Relaxed structures: Fm-3m NdTe(100) on F-43m AlAs(100)

8 cells of NdTe(100) on 10 of AlAs(100), with [010] along [02-1]; the film is strained by +0.0% and +0.0% in the plane and +0.2% along its normal. The learned potential PET-MAD placed the film on the substrate, for up to three pairs of terminations. DFT then relaxed up to 6 Å on each side of the interface, with the rest of the substrate held and the rest of the film rigid, and the same atoms of each slab alone.

The interface (70 Al, 70 As, 32 Nd and 32 Te atoms), relaxed in r2SCAN+rVV10:
204
Lattice="-4.0073 12.0219 0 -12.0219 -4.0073 0 0 0 44.8" pbc="T T F"
As -6.01 -0.279 7.223
As -10.018 0.286 7.225
As -2.003 0.286 7.225
As -10.017 3.728 7.223
As -2.002 3.728 7.223
As -14.025 4.293 7.225
As -6.011 4.293 7.225
As -14.024 7.735 7.223
As -6.01 7.735 7.223
As -10.018 8.3 7.225
Al -10.015 -2.001 7.402
Al -14.023 2.007 7.402
Al -6.008 2.007 7.402
Al -10.015 6.014 7.402
Al -6.008 10.021 7.402
Al -12.022 -0.003 8.695
Al -8.013 -0.002 8.695
Al -4.008 -0.003 8.695
Al -12.02 4.005 8.695
Al -8.015 4.005 8.695
Al -4.006 4.005 8.695
Al -12.022 8.012 8.695
Al -8.013 8.013 8.695
Al -4.008 8.012 8.695
Al -4.006 12.02 8.695
As -12.007 -2.007 10.145
As -8.03 -2.006 10.145
As -12.037 2.002 10.145
As -8 2 10.145
As -4.022 2.002 10.145
As -12.007 6.007 10.145
As -8.03 6.009 10.145
As -3.993 6.007 10.145
As -8 10.014 10.145
As -4.022 10.016 10.145
Al -10.018 -2.004 11.557
Al -6.011 -2.004 11.557
Al -10.018 2.004 11.557
Al -6.011 2.004 11.557
Al -2.004 2.004 11.557
Al -14.026 6.011 11.557
Al -10.018 6.011 11.557
Al -6.011 6.011 11.557
Al -2.004 6.011 11.557
Al -6.011 10.018 11.557
As -10.018 0 12.974
As -6.011 0 12.974
As -2.004 0 12.974
As -14.026 4.007 12.974
As -10.018 4.007 12.974
As -6.011 4.007 12.974
As -2.004 4.007 12.974
As -14.026 8.015 12.974
As -10.018 8.015 12.974
As -6.011 8.015 12.974
Al -12.022 0 14.391
Al -8.015 0 14.391
Al -4.007 0 14.391
Al 0 0 14.391
Al -12.022 4.007 14.391
Al -8.015 4.007 14.391
Al -4.007 4.007 14.391
Al -12.022 8.015 14.391
Al -8.015 8.015 14.391
Al -4.007 8.015 14.391
As -12.022 -2.004 15.808
As -8.015 -2.004 15.808
As -12.022 2.004 15.808
As -8.015 2.004 15.808
As -4.007 2.004 15.808
As -12.022 6.011 15.808
As -8.015 6.011 15.808
As -4.007 6.011 15.808
As -8.015 10.018 15.808
As -4.007 10.018 15.808
Al -10.018 -2.004 17.225
Al -6.011 -2.004 17.225
Al -10.018 2.004 17.225
Al -6.011 2.004 17.225
Al -2.004 2.004 17.225
Al -14.026 6.011 17.225
Al -10.018 6.011 17.225
Al -6.011 6.011 17.225
Al -2.004 6.011 17.225
Al -6.011 10.018 17.225
As -10.018 0 18.642
As -6.011 0 18.642
As -2.004 0 18.642
As -14.026 4.007 18.642
As -10.018 4.007 18.642
As -6.011 4.007 18.642
As -2.004 4.007 18.642
As -14.026 8.015 18.642
As -10.018 8.015 18.642
As -6.011 8.015 18.642
Al -8.013 -0.006 20.039
Al -8.005 4 20.032
Al -12.033 7.986 20.036
Al -8.009 8.02 20.046
Al -12.009 -3.994 20.088
Al -12.026 -0.013 20.06
Al -4 -0.002 20.052
Al -12.026 4.03 20.054
Al -4.023 4.019 20.068
Al -4.007 8.034 20.087
As -7.946 -2.03 21.429
As -12.04 2.01 21.424
As -8.046 1.998 21.449
As -8 5.992 21.428
As -12.008 -1.988 21.543
As -4.021 1.998 21.479
As -12.087 6.03 21.495
As -4.075 6.011 21.496
As -7.952 10.022 21.455
As -3.933 10.05 21.527
Al -10.049 2.031 22.847
Al -14.046 2.079 22.834
Al -10.021 5.989 22.778
Al -9.96 9.924 22.846
Al -9.896 -1.933 22.856
Al -6.061 1.84 22.856
Al -5.945 10.001 22.907
Al -2.046 2.003 22.966
Al -6.09 6.114 22.97
Al -14.011 5.961 23.076
As -5.966 3.867 24.283
As -10.277 4.059 24.274
As -9.647 7.906 24.276
As -6.17 -0.187 24.356
As -2.063 -0.015 24.415
As -9.896 0.103 24.373
As -14.001 3.892 24.425
As -1.901 4.092 24.362
As -14.114 8.15 24.435
As -5.976 8.099 24.387
Al -4.192 1.178 24.893
Al -11.657 -1.566 25.003
Al -4.009 5.221 25.098
Al -8.098 4.481 25.227
Al -11.855 7.699 25.205
Nd -7.832 9.803 25.828
Nd -12.043 2.184 25.86
Nd -3.989 7.913 26.639
Nd -7.996 0.024 26.697
Nd -1.953 2.013 26.867
Nd -9.996 6.035 27.045
Nd -5.989 4.208 27.49
Nd -13.909 7.846 27.496
Te -9.059 2.863 27.646
Te -10.892 9.206 27.628
Te -4.996 1.02 27.698
Te -4.971 10.92 27.661
Te -10.93 -0.997 27.755
Te -12.937 4.803 27.759
Te -2.751 5.08 27.8
Te -7.031 7.226 27.786
Te -1.94 1.986 30.716
Te -9.963 6.007 30.698
Te -7.954 -0.003 30.771
Nd -4.942 0.991 30.837
Nd -8.939 2.996 30.802
Te -5.952 4.009 30.792
Nd -12.962 4.964 30.849
Te -13.971 7.982 30.789
Te -3.946 8 30.806
Nd -10.976 9.023 30.823
Nd -4.965 10.99 30.809
Nd -10.958 -1.019 30.863
Te -11.946 1.976 30.871
Nd -2.953 4.995 30.864
Nd -6.954 7.034 30.854
Te -7.971 10.024 30.852
Te -10.957 -1.008 33.932
Te -4.947 0.996 33.932
Te -8.954 2.999 33.932
Te -12.961 5.003 33.932
Te -2.943 5.003 33.932
Te -6.95 7.007 33.932
Te -10.957 9.01 33.932
Te -4.947 11.014 33.932
Nd -7.954 -0.006 34.118
Nd -11.961 1.998 34.118
Nd -1.943 1.998 34.118
Nd -5.95 4.001 34.118
Nd -9.957 6.005 34.118
Nd -13.965 8.009 34.118
Nd -3.946 8.009 34.118
Nd -7.954 10.012 34.118
Nd -10.958 -1.004 37.025
Nd -4.947 0.999 37.025
Nd -8.954 3.003 37.025
Nd -12.962 5.007 37.025
Nd -2.943 5.007 37.025
Nd -6.951 7.01 37.025
Nd -10.958 9.014 37.025
Nd -4.947 11.018 37.025
Te -7.952 -0.003 37.481
Te -11.959 2 37.481
Te -1.941 2 37.481
Te -5.948 4.004 37.481
Te -9.956 6.008 37.481
Te -13.963 8.011 37.481
Te -3.945 8.011 37.481
Te -7.952 10.015 37.481

The strained slab of Fm-3m NdTe(100) alone (32 Nd and 32 Te atoms), relaxed in r2SCAN+rVV10:
64
Lattice="-4.0073 12.0219 0 -12.0219 -4.0073 0 0 0 24" pbc="T T F"
Te -10.951 -1.015 6.907
Te -4.94 0.989 6.907
Te -8.947 2.992 6.907
Te -12.954 4.996 6.907
Te -2.936 4.996 6.907
Te -6.943 7 6.907
Te -10.951 9.003 6.907
Te -4.94 11.007 6.907
Nd -7.945 -0.013 7.497
Nd -11.952 1.991 7.497
Nd -1.934 1.99 7.497
Nd -5.941 3.994 7.497
Nd -9.949 5.998 7.497
Nd -13.956 8.001 7.497
Nd -3.938 8.001 7.497
Nd -7.945 10.005 7.497
Nd -10.949 -1.014 10.133
Nd -4.939 0.99 10.133
Nd -8.946 2.993 10.133
Nd -12.953 4.997 10.133
Nd -2.935 4.997 10.133
Nd -6.942 7 10.133
Nd -10.949 9.004 10.133
Nd -4.939 11.008 10.133
Te -7.944 -0.012 10.576
Te -11.951 1.991 10.576
Te -1.933 1.991 10.576
Te -5.94 3.995 10.576
Te -9.948 5.999 10.576
Te -13.955 8.002 10.576
Te -3.937 8.002 10.576
Te -7.944 10.006 10.576
Te -10.949 -1.014 13.539
Te -4.939 0.99 13.539
Te -8.946 2.993 13.539
Te -12.953 4.997 13.539
Te -2.935 4.997 13.539
Te -6.942 7 13.539
Te -10.949 9.004 13.539
Te -4.939 11.008 13.539
Nd -7.946 -0.012 13.725
Nd -11.953 1.991 13.725
Nd -1.935 1.991 13.725
Nd -5.942 3.995 13.725
Nd -9.949 5.999 13.725
Nd -13.957 8.002 13.725
Nd -3.938 8.002 13.725
Nd -7.946 10.006 13.725
Nd -10.95 -1.011 16.632
Nd -4.939 0.993 16.632
Nd -8.946 2.997 16.632
Nd -12.954 5 16.632
Nd -2.935 5 16.632
Nd -6.943 7.004 16.632
Nd -10.95 9.008 16.632
Nd -4.939 11.011 16.632
Te -7.944 -0.01 17.088
Te -11.951 1.994 17.088
Te -1.933 1.994 17.088
Te -5.94 3.998 17.088
Te -9.947 6.001 17.088
Te -13.955 8.005 17.088
Te -3.937 8.005 17.088
Te -7.944 10.009 17.088

The interface (70 Al, 70 As, 32 Nd and 32 Te atoms), relaxed in r2SCAN+rVV10:
204
Lattice="-4.0073 12.0219 0 -12.0219 -4.0073 0 0 0 46.08" pbc="T T F"
As -6.008 -0.023 6.593
As -10.015 3.984 6.593
As -2.001 3.984 6.593
As -14.023 7.992 6.593
As -6.008 7.992 6.593
Al -12.547 0.002 8.39
Al -7.49 -0.001 8.386
Al -4.533 0.002 8.39
Al -11.498 4.006 8.386
Al -8.54 4.009 8.39
Al -3.483 4.006 8.386
Al -15.505 8.014 8.386
Al -12.547 8.017 8.39
Al -7.49 8.014 8.386
Al -4.533 8.017 8.39
As -12.018 -2.002 9.702
As -8.015 -2.003 9.705
As -12.022 2.004 9.705
As -8.011 2.005 9.702
As -4.007 2.004 9.705
As -12.018 6.012 9.702
As -8.015 6.012 9.705
As -4.003 6.012 9.702
As -8.011 10.02 9.702
As -4.007 10.019 9.705
Al -10.018 -1.98 11.133
Al -14.026 2.028 11.133
Al -10.017 1.98 11.131
Al -6.011 2.027 11.133
Al -2.003 1.98 11.131
Al -14.024 5.987 11.131
Al -10.018 6.035 11.133
Al -6.01 5.987 11.131
Al -10.017 9.994 11.131
Al -6.011 10.042 11.133
As -10.018 0 12.543
As -6.011 0 12.543
As -2.004 0 12.543
As -14.026 4.007 12.543
As -10.018 4.007 12.543
As -6.011 4.007 12.543
As -2.004 4.007 12.543
As -14.026 8.015 12.543
As -10.018 8.015 12.543
As -6.011 8.015 12.543
Al -12.022 0 13.96
Al -8.015 0 13.96
Al -4.007 0 13.96
Al 0 0 13.96
Al -12.022 4.007 13.96
Al -8.015 4.007 13.96
Al -4.007 4.007 13.96
Al -12.022 8.015 13.96
Al -8.015 8.015 13.96
Al -4.007 8.015 13.96
As -12.022 -2.004 15.376
As -8.015 -2.004 15.376
As -12.022 2.004 15.376
As -8.015 2.004 15.376
As -4.007 2.004 15.376
As -12.022 6.011 15.376
As -8.015 6.011 15.376
As -4.007 6.011 15.376
As -8.015 10.018 15.376
As -4.007 10.018 15.376
Al -10.018 -2.004 16.793
Al -6.011 -2.004 16.793
Al -10.018 2.004 16.793
Al -6.011 2.004 16.793
Al -2.004 2.004 16.793
Al -14.026 6.011 16.793
Al -10.018 6.011 16.793
Al -6.011 6.011 16.793
Al -2.004 6.011 16.793
Al -6.011 10.018 16.793
As -10.018 0 18.21
As -6.011 0 18.21
As -2.004 0 18.21
As -14.026 4.007 18.21
As -10.018 4.007 18.21
As -6.011 4.007 18.21
As -2.004 4.007 18.21
As -14.026 8.015 18.21
As -10.018 8.015 18.21
As -6.011 8.015 18.21
Al -12.022 0 19.627
Al -8.015 0 19.627
Al -4.007 0 19.627
Al 0 0 19.627
Al -12.022 4.007 19.627
Al -8.015 4.007 19.627
Al -4.007 4.007 19.627
Al -12.022 8.015 19.627
Al -8.015 8.015 19.627
Al -4.007 8.015 19.627
As -12.041 -2.004 20.953
As -7.983 -2.003 21.019
As -8.07 2.018 21.021
As -4.035 2.004 21.023
As -7.968 10.009 21.016
As -12.079 2.009 21.053
As -11.975 5.997 21.09
As -8.015 6.013 21.075
As -4.042 6.027 21.112
As -3.956 10.007 21.06
Al -10.055 -2.026 22.326
Al -5.955 -1.977 22.417
Al -10.076 2.036 22.446
Al -6.067 1.993 22.411
Al -1.985 2.018 22.369
Al -5.973 9.999 22.449
Al -13.977 5.911 22.519
Al -2.028 6.078 22.548
Al -9.971 6.02 22.555
Al -6.064 6.032 22.562
As -9.988 -0.043 23.747
As -6.012 0.011 23.816
As -2.066 0.032 23.793
As -2.049 3.981 23.832
As -13.984 8.017 23.751
As -5.958 3.95 23.925
As -10.064 8.097 23.937
As -10.017 3.987 24.004
As -6.067 8.072 24.017
As -13.992 3.998 24.078
Al -12.015 -3.71 24.963
Al -12.007 -0.471 24.959
Al -7.957 3.136 24.996
Al -8.11 8.967 25.068
Al -8.026 -0.643 25.172
Al -4.03 0.661 25.228
Al -12.126 8.588 25.295
Al -3.947 3.463 25.36
Al -4.08 7.954 25.514
Al -11.921 4.098 25.631
As -8.103 1.37 26.616
As -3.979 5.679 26.592
As -12.068 6.438 26.609
As -11.814 -2.097 26.659
As -4.125 -1.291 26.736
Nd -14.151 4.002 27.922
Nd -6.232 0.085 28.55
Nd -10.152 2.087 28.61
Nd -12.346 7.883 28.93
Nd -4.208 4.355 29.001
Nd -6.43 10.198 29.063
Nd -12.241 -1.906 29.395
Te -13.156 1.193 29.432
Te -15.352 6.961 29.42
Te -9.178 -0.908 29.484
Te -3.321 1.234 29.456
Te -7.195 3.169 29.497
Te -5.328 7.279 29.49
Te -9.432 9.058 29.535
Te -11.294 4.907 29.594
Nd -8.331 6.112 29.602
Te -6.275 0.128 32.537
Te -4.258 4.165 32.52
Te -12.334 8.107 32.523
Te -6.338 10.156 32.508
Te -12.286 -1.891 32.634
Nd -9.273 -0.883 32.635
Nd -13.256 1.138 32.619
Nd -3.281 1.155 32.631
Te -10.252 2.113 32.556
Nd -7.268 3.163 32.639
Te -14.317 4.114 32.619
Nd -15.339 7.097 32.607
Nd -5.314 7.153 32.616
Nd -11.302 5.1 32.663
Te -8.305 6.131 32.675
Nd -9.328 9.105 32.652
Te -9.302 -0.88 35.713
Te -13.309 1.123 35.713
Te -3.291 1.123 35.713
Te -7.298 3.127 35.713
Te -11.306 5.131 35.713
Te -15.313 7.134 35.713
Te -5.295 7.134 35.713
Te -9.302 9.138 35.713
Nd -12.309 -1.882 35.899
Nd -6.298 0.122 35.899
Nd -10.306 2.125 35.899
Nd -14.313 4.129 35.899
Nd -4.295 4.129 35.899
Nd -8.302 6.133 35.899
Nd -12.309 8.136 35.899
Nd -6.298 10.14 35.899
Nd -9.303 -0.877 38.806
Nd -13.31 1.127 38.806
Nd -3.292 1.127 38.806
Nd -7.299 3.131 38.806
Nd -11.306 5.134 38.806
Nd -15.314 7.138 38.806
Nd -5.295 7.138 38.806
Nd -9.303 9.142 38.806
Te -12.308 -1.879 39.262
Te -6.297 0.124 39.262
Te -10.304 2.128 39.262
Te -14.311 4.132 39.262
Te -4.293 4.132 39.262
Te -8.3 6.135 39.262
Te -12.308 8.139 39.262
Te -6.297 10.143 39.262
